Relaxed surfaces of CuSe (P-3m1)

Miller indices refer to the conventional cell with roughly a = 4.0 Å, c = 11.7 Å. A slab's termination, or an adsorbate's site, needn't be the most stable one. Unless it was free, the lattice is the bulk crystal's, which may come from another functional.

A (0001) slab with CO2H added as an adsorbate (1 C, 12 Cu, 1 H, 2 O and 12 Se atoms), relaxed in r2SCAN with the first 12 atoms held:
28
Lattice="0 6.766 0 -5.8596 3.383 0 0 0 24.4137" pbc="T T F"
Se -1.953 1.128 6.493
Se -3.906 4.511 6.493
Se 0 4.511 6.493
Cu -3.906 2.255 7.084
Cu 0 2.255 7.084
Cu -1.953 5.638 7.084
Cu -1.953 1.128 8.878
Cu -3.906 4.511 8.878
Cu 0 4.511 8.878
Se 0 0 9.76
Se -1.953 3.383 9.76
Se -3.906 6.766 9.76
Se 0 0.01 12.152
Se -1.953 3.38 12.17
Se -3.907 6.776 12.152
Cu -1.953 5.641 12.913
Cu -3.916 2.262 12.961
Cu -5.85 5.645 12.961
Se -1.953 5.756 15.243
Cu -1.953 1.302 15.346
Se -5.671 5.581 15.304
Se -4.095 8.964 15.304
Cu -3.768 4.462 16.106
Cu -0.138 4.462 16.106
O -3.086 4.031 17.871
O -0.82 4.031 17.871
C -1.953 3.964 18.406
H -1.953 3.815 19.498

A (0001) slab with CO2H added as an adsorbate (1 C, 12 Cu, 1 H, 2 O and 12 Se atoms), relaxed in r2SCAN with the first 12 atoms held:
28
Lattice="0 6.766 0 -5.8596 3.383 0 0 0 24.4137" pbc="T T F"
Se -1.953 1.128 6.493
Se -3.906 4.511 6.493
Se 0 4.511 6.493
Cu -3.906 2.255 7.084
Cu 0 2.255 7.084
Cu -1.953 5.638 7.084
Cu -1.953 1.128 8.878
Cu -3.906 4.511 8.878
Cu 0 4.511 8.878
Se 0 0 9.76
Se -1.953 3.383 9.76
Se -3.906 6.766 9.76
Se -0.022 0.018 12.145
Se -1.931 3.401 12.145
Se -3.906 6.76 12.187
Cu -3.906 2.287 12.815
Cu -0.006 2.259 13.007
Cu -1.948 5.642 13.007
Se -3.906 2.528 15.117
Se -0.21 2.081 15.349
Se -1.744 5.464 15.349
Cu -5.541 7.729 15.803
Cu -2.272 7.729 15.803
Cu -3.906 4.602 16.089
O -3.906 7.397 17.358
O -3.906 5.228 17.931
C -3.906 6.449 18.198
H -3.906 6.72 19.267

A (0001) slab (12 Cu and 12 Se atoms), relaxed in r2SCAN with the first 12 atoms held:
24
Lattice="0 6.766 0 -5.8596 3.383 0 0 0 24.4137" pbc="T T F"
Se -1.953 1.128 6.493
Se -3.906 4.511 6.493
Se 0 4.511 6.493
Cu -3.906 2.255 7.084
Cu 0 2.255 7.084
Cu -1.953 5.638 7.084
Cu -1.953 1.128 8.878
Cu -3.906 4.511 8.878
Cu 0 4.511 8.878
Se 0 0 9.76
Se -1.953 3.383 9.76
Se -3.906 6.766 9.76
Se -1.953 3.382 12.156
Se -3.907 6.764 12.156
Se 0 6.764 12.156
Cu -0.001 2.253 13.032
Cu -1.953 5.637 13.033
Cu -3.905 9.019 13.032
Cu -3.905 4.506 14.814
Cu -0.001 4.506 14.814
Cu -1.953 7.89 14.802
Se 0 2.25 15.411
Se -1.953 5.635 15.412
Se -3.906 9.016 15.411
